Relaxed structures from a DFT study of Ir(CH2CHCH) adsorbed on Ir(211)

They can include metastable forms and reference structures, such as a clean host or a free molecule. Learned potentials proposed many of the starting structures, and made any amorphous part.

A slab (C3H4Ir73), relaxed in rev-vdW-DF2 with the first 36 atoms held:
80
Lattice="10.5678 0 0 -2.1136 10.3543 0 0 0 25" pbc="T T F"
Ir 9.511 0.863 6
Ir 7.397 2.589 6
Ir 5.284 4.314 6
Ir 3.17 6.04 6
Ir 1.057 7.766 6
Ir -1.057 9.492 6
Ir 3.523 0 6.788
Ir 1.409 1.726 6.788
Ir -0.705 3.451 6.788
Ir 7.75 5.177 6.788
Ir 5.636 6.903 6.788
Ir 3.523 8.629 6.788
Ir 5.988 0.863 7.575
Ir 3.875 2.589 7.575
Ir 1.761 4.314 7.575
Ir -0.352 6.04 7.575
Ir 8.102 7.766 7.575
Ir 5.988 9.492 7.575
Ir 0 0 8.363
Ir 8.454 1.726 8.363
Ir 6.341 3.451 8.363
Ir 4.227 5.177 8.363
Ir 2.114 6.903 8.363
Ir 0 8.629 8.363
Ir 2.466 0.863 9.151
Ir 0.352 2.589 9.151
Ir 8.806 4.314 9.151
Ir 6.693 6.04 9.151
Ir 4.579 7.766 9.151
Ir 2.466 9.492 9.151
Ir 7.045 0 9.938
Ir 4.932 1.726 9.938
Ir 2.818 3.451 9.938
Ir 0.705 5.177 9.938
Ir -1.409 6.903 9.938
Ir 7.045 8.629 9.938
Ir 9.492 0.848 10.707
Ir 7.379 2.575 10.717
Ir 5.275 4.305 10.713
Ir 3.161 6.021 10.716
Ir 1.04 7.745 10.715
Ir -1.078 9.471 10.713
Ir 1.39 1.696 11.473
Ir 9.84 3.432 11.47
Ir 7.732 5.163 11.461
Ir 5.622 6.883 11.462
Ir 3.51 8.606 11.466
Ir 1.383 10.331 11.472
Ir 5.994 0.873 12.266
Ir 3.879 2.592 12.252
Ir 1.768 4.318 12.262
Ir -0.343 6.046 12.258
Ir 8.101 7.76 12.276
Ir 5.999 9.49 12.263
Ir 10.527 0.022 13.092
Ir 8.45 1.728 13.124
Ir 6.346 3.462 13.149
Ir 2.12 6.902 13.127
Ir 0.041 8.601 13.09
Ir 4.231 5.184 13.157
Ir 0.335 2.585 13.792
Ir 8.801 4.323 13.787
Ir 6.676 6.039 13.785
Ir 4.581 7.759 13.778
Ir 2.472 9.48 13.789
Ir 2.423 0.829 13.882
Ir 4.865 1.642 14.502
Ir 2.751 3.373 14.5
Ir 0.668 5.094 14.5
Ir 4.861 10.305 14.503
Ir 9.124 6.811 14.6
Ir 7.007 8.642 14.612
Ir -1.108 9.457 15.287
C -1.054 7.637 16.404
C 7.1 8.4 16.721
H -0.091 7.444 16.892
H 6.667 7.402 16.899
C 8.55 8.479 17.037
H 6.512 9.173 17.231
H -1.72 9.008 17.955

A slab (C3H4Ir73), relaxed in rev-vdW-DF2 with the first 36 atoms held:
80
Lattice="10.5678 0 0 -2.1136 10.3543 0 0 0 25" pbc="T T F"
Ir 9.511 0.863 6
Ir 7.397 2.589 6
Ir 5.284 4.314 6
Ir 3.17 6.04 6
Ir 1.057 7.766 6
Ir -1.057 9.492 6
Ir 3.523 0 6.788
Ir 1.409 1.726 6.788
Ir -0.705 3.451 6.788
Ir 7.75 5.177 6.788
Ir 5.636 6.903 6.788
Ir 3.523 8.629 6.788
Ir 5.988 0.863 7.575
Ir 3.875 2.589 7.575
Ir 1.761 4.314 7.575
Ir -0.352 6.04 7.575
Ir 8.102 7.766 7.575
Ir 5.988 9.492 7.575
Ir 0 0 8.363
Ir 8.454 1.726 8.363
Ir 6.341 3.451 8.363
Ir 4.227 5.177 8.363
Ir 2.114 6.903 8.363
Ir 0 8.629 8.363
Ir 2.466 0.863 9.151
Ir 0.352 2.589 9.151
Ir 8.806 4.314 9.151
Ir 6.693 6.04 9.151
Ir 4.579 7.766 9.151
Ir 2.466 9.492 9.151
Ir 7.045 0 9.938
Ir 4.932 1.726 9.938
Ir 2.818 3.451 9.938
Ir 0.705 5.177 9.938
Ir -1.409 6.903 9.938
Ir 7.045 8.629 9.938
Ir 9.502 0.838 10.696
Ir 7.39 2.569 10.711
Ir 5.267 4.298 10.719
Ir 3.15 6.027 10.714
Ir 1.044 7.747 10.715
Ir -1.069 9.472 10.719
Ir 1.388 1.704 11.465
Ir 9.839 3.421 11.479
Ir 7.734 5.151 11.468
Ir 5.608 6.887 11.468
Ir 3.498 8.608 11.461
Ir 1.394 10.328 11.454
Ir 5.99 0.859 12.231
Ir 3.874 2.591 12.259
Ir 1.775 4.323 12.275
Ir -0.351 6.03 12.266
Ir 8.113 7.778 12.259
Ir 5.985 9.511 12.268
Ir 10.556 0.002 13.13
Ir 6.334 3.49 13.063
Ir 4.222 5.179 13.114
Ir 2.118 6.905 13.146
Ir 8.482 1.724 13.176
Ir 0.001 8.632 13.153
Ir 2.429 0.835 13.766
Ir 0.378 2.577 13.799
Ir 6.681 6.074 13.787
Ir 4.571 7.778 13.792
Ir 2.454 9.476 13.777
Ir 8.781 4.292 13.874
Ir 0.657 5.101 14.512
Ir 9.102 6.841 14.506
Ir 6.995 8.575 14.508
Ir 4.887 10.349 14.532
Ir 4.837 1.62 14.562
Ir 2.836 3.394 14.593
Ir 7.197 2.546 15.321
C 4.232 2.921 16.065
H 5.626 4.636 16.063
C 5.518 3.591 16.383
H 3.762 2.405 16.921
C 6.488 3.055 17.282
H 6.245 2.145 17.841
H 7.189 3.736 17.774

A slab (C3H4Ir73), relaxed in rev-vdW-DF2 with the first 36 atoms held:
80
Lattice="10.5678 0 0 -2.1136 10.3543 0 0 0 25" pbc="T T F"
Ir 9.511 0.863 6
Ir 7.397 2.589 6
Ir 5.284 4.314 6
Ir 3.17 6.04 6
Ir 1.057 7.766 6
Ir -1.057 9.492 6
Ir 3.523 0 6.788
Ir 1.409 1.726 6.788
Ir -0.705 3.451 6.788
Ir 7.75 5.177 6.788
Ir 5.636 6.903 6.788
Ir 3.523 8.629 6.788
Ir 5.988 0.863 7.575
Ir 3.875 2.589 7.575
Ir 1.761 4.314 7.575
Ir -0.352 6.04 7.575
Ir 8.102 7.766 7.575
Ir 5.988 9.492 7.575
Ir 0 0 8.363
Ir 8.454 1.726 8.363
Ir 6.341 3.451 8.363
Ir 4.227 5.177 8.363
Ir 2.114 6.903 8.363
Ir 0 8.629 8.363
Ir 2.466 0.863 9.151
Ir 0.352 2.589 9.151
Ir 8.806 4.314 9.151
Ir 6.693 6.04 9.151
Ir 4.579 7.766 9.151
Ir 2.466 9.492 9.151
Ir 7.045 0 9.938
Ir 4.932 1.726 9.938
Ir 2.818 3.451 9.938
Ir 0.705 5.177 9.938
Ir -1.409 6.903 9.938
Ir 7.045 8.629 9.938
Ir 9.502 0.837 10.717
Ir 7.381 2.569 10.724
Ir 5.265 4.298 10.714
Ir 3.163 6.028 10.712
Ir 1.047 7.748 10.717
Ir -1.064 9.469 10.694
Ir 1.382 1.7 11.479
Ir 9.845 3.416 11.469
Ir 7.729 5.159 11.456
Ir 5.619 6.883 11.461
Ir 3.508 8.604 11.46
Ir 1.395 10.329 11.47
Ir 5.994 0.865 12.258
Ir 3.88 2.595 12.267
Ir 1.765 4.323 12.251
Ir -0.335 6.046 12.254
Ir 8.097 7.788 12.262
Ir 5.975 9.494 12.258
Ir 8.43 1.753 13.095
Ir 6.343 3.451 13.128
Ir -0.001 8.629 13.119
Ir 4.231 5.183 13.156
Ir 2.114 6.909 13.151
Ir -2.077 10.343 13.167
Ir 2.477 0.844 13.794
Ir 8.794 4.34 13.778
Ir 6.684 6.019 13.78
Ir 4.572 7.745 13.783
Ir 2.481 9.483 13.784
Ir 0.331 2.563 13.878
Ir 4.872 1.668 14.505
Ir 2.761 3.371 14.5
Ir 0.637 5.107 14.502
Ir 9.105 6.833 14.499
Ir 7.041 8.562 14.514
Ir 4.858 10.304 14.628
Ir 9.422 0.798 15.302
H 7.666 2.707 16.04
C 5.593 10.274 16.506
C 8.494 2.273 16.613
H 5.59 9.303 17.02
H 9.147 2.992 17.112
C 8.34 0.986 17.206
H 8.864 0.748 18.14

A slab (C3H4Ir73), relaxed in rev-vdW-DF2 with the first 36 atoms held:
80
Lattice="10.5678 0 0 -2.1136 10.3543 0 0 0 25" pbc="T T F"
Ir 9.511 0.863 6
Ir 7.397 2.589 6
Ir 5.284 4.314 6
Ir 3.17 6.04 6
Ir 1.057 7.766 6
Ir -1.057 9.492 6
Ir 3.523 0 6.788
Ir 1.409 1.726 6.788
Ir -0.705 3.451 6.788
Ir 7.75 5.177 6.788
Ir 5.636 6.903 6.788
Ir 3.523 8.629 6.788
Ir 5.988 0.863 7.575
Ir 3.875 2.589 7.575
Ir 1.761 4.314 7.575
Ir -0.352 6.04 7.575
Ir 8.102 7.766 7.575
Ir 5.988 9.492 7.575
Ir 0 0 8.363
Ir 8.454 1.726 8.363
Ir 6.341 3.451 8.363
Ir 4.227 5.177 8.363
Ir 2.114 6.903 8.363
Ir 0 8.629 8.363
Ir 2.466 0.863 9.151
Ir 0.352 2.589 9.151
Ir 8.806 4.314 9.151
Ir 6.693 6.04 9.151
Ir 4.579 7.766 9.151
Ir 2.466 9.492 9.151
Ir 7.045 0 9.938
Ir 4.932 1.726 9.938
Ir 2.818 3.451 9.938
Ir 0.705 5.177 9.938
Ir -1.409 6.903 9.938
Ir 7.045 8.629 9.938
Ir 9.502 0.841 10.716
Ir 7.385 2.569 10.709
Ir 5.271 4.292 10.711
Ir 3.153 6.016 10.72
Ir 1.042 7.748 10.712
Ir -1.064 9.481 10.71
Ir 1.397 1.706 11.458
Ir 9.85 3.426 11.466
Ir 7.729 5.157 11.469
Ir 5.622 6.879 11.466
Ir 3.503 8.611 11.463
Ir 1.393 10.338 11.46
Ir 8.109 7.775 12.247
Ir 5.98 0.882 12.271
Ir 3.867 2.583 12.27
Ir 1.777 4.302 12.283
Ir -0.345 6.048 12.263
Ir 5.994 9.5 12.263
Ir 8.452 1.721 13.121
Ir 6.38 3.418 13.122
Ir 4.218 5.218 13.076
Ir 2.118 6.899 13.123
Ir 0.002 0.003 13.153
Ir 0.01 8.627 13.152
Ir 2.444 0.827 13.763
Ir 0.346 2.577 13.778
Ir 8.81 4.301 13.79
Ir 4.57 7.779 13.793
Ir 2.463 9.487 13.775
Ir 6.678 6.01 13.874
Ir 0.633 5.12 14.505
Ir 9.102 6.825 14.499
Ir 6.984 8.559 14.5
Ir 4.89 10.285 14.506
Ir 4.906 1.693 14.599
Ir 2.733 3.405 14.647
Ir 5.176 4.324 15.252
C 3.636 3.957 16.507
C 4.183 1.504 16.583
H 3.741 0.513 16.748
C 3.209 2.618 16.73
H 3.169 4.803 17.03
H 5.07 1.64 17.222
H 2.276 2.429 17.276

A slab (C3H4Ir73), relaxed in rev-vdW-DF2 with the first 36 atoms held:
80
Lattice="10.5678 0 0 -2.1136 10.3543 0 0 0 25" pbc="T T F"
Ir 9.511 0.863 6
Ir 7.397 2.589 6
Ir 5.284 4.314 6
Ir 3.17 6.04 6
Ir 1.057 7.766 6
Ir -1.057 9.492 6
Ir 3.523 0 6.788
Ir 1.409 1.726 6.788
Ir -0.705 3.451 6.788
Ir 7.75 5.177 6.788
Ir 5.636 6.903 6.788
Ir 3.523 8.629 6.788
Ir 5.988 0.863 7.575
Ir 3.875 2.589 7.575
Ir 1.761 4.314 7.575
Ir -0.352 6.04 7.575
Ir 8.102 7.766 7.575
Ir 5.988 9.492 7.575
Ir 0 0 8.363
Ir 8.454 1.726 8.363
Ir 6.341 3.451 8.363
Ir 4.227 5.177 8.363
Ir 2.114 6.903 8.363
Ir 0 8.629 8.363
Ir 2.466 0.863 9.151
Ir 0.352 2.589 9.151
Ir 8.806 4.314 9.151
Ir 6.693 6.04 9.151
Ir 4.579 7.766 9.151
Ir 2.466 9.492 9.151
Ir 7.045 0 9.938
Ir 4.932 1.726 9.938
Ir 2.818 3.451 9.938
Ir 0.705 5.177 9.938
Ir -1.409 6.903 9.938
Ir 7.045 8.629 9.938
Ir 9.504 0.85 10.713
Ir 7.387 2.569 10.717
Ir 5.277 4.289 10.692
Ir 3.161 6.015 10.716
Ir 1.042 7.745 10.728
Ir -1.075 9.476 10.715
Ir 1.389 1.706 11.462
Ir 9.847 3.427 11.458
Ir 7.731 5.15 11.467
Ir 5.609 6.876 11.473
Ir 3.507 8.599 11.469
Ir 1.386 10.337 11.458
Ir 6.002 0.871 12.257
Ir 3.87 2.607 12.257
Ir 1.744 4.317 12.261
Ir -0.348 6.048 12.262
Ir 8.104 7.772 12.264
Ir 5.991 9.502 12.251
Ir 6.335 3.453 13.118
Ir 2.104 6.936 13.088
Ir 0.001 8.627 13.13
Ir 0.002 0.005 13.155
Ir 8.452 1.731 13.151
Ir 4.251 5.169 13.159
Ir 2.454 0.852 13.782
Ir 0.346 2.569 13.786
Ir 8.806 4.305 13.782
Ir 6.693 6.022 13.789
Ir 2.45 9.517 13.782
Ir 4.566 7.747 13.864
Ir 4.874 1.662 14.501
Ir 2.812 3.399 14.522
Ir 9.079 6.845 14.503
Ir 6.989 8.552 14.5
Ir 4.863 10.287 14.503
Ir 0.593 5.096 14.613
Ir 3.086 5.961 15.308
H 1.228 7.792 16.262
C 1.302 5.574 16.437
C 1.751 6.929 16.686
H 1.385 4.805 17.216
C 3.067 7.045 17.213
H 3.549 8.025 17.236
H 3.442 6.309 17.932
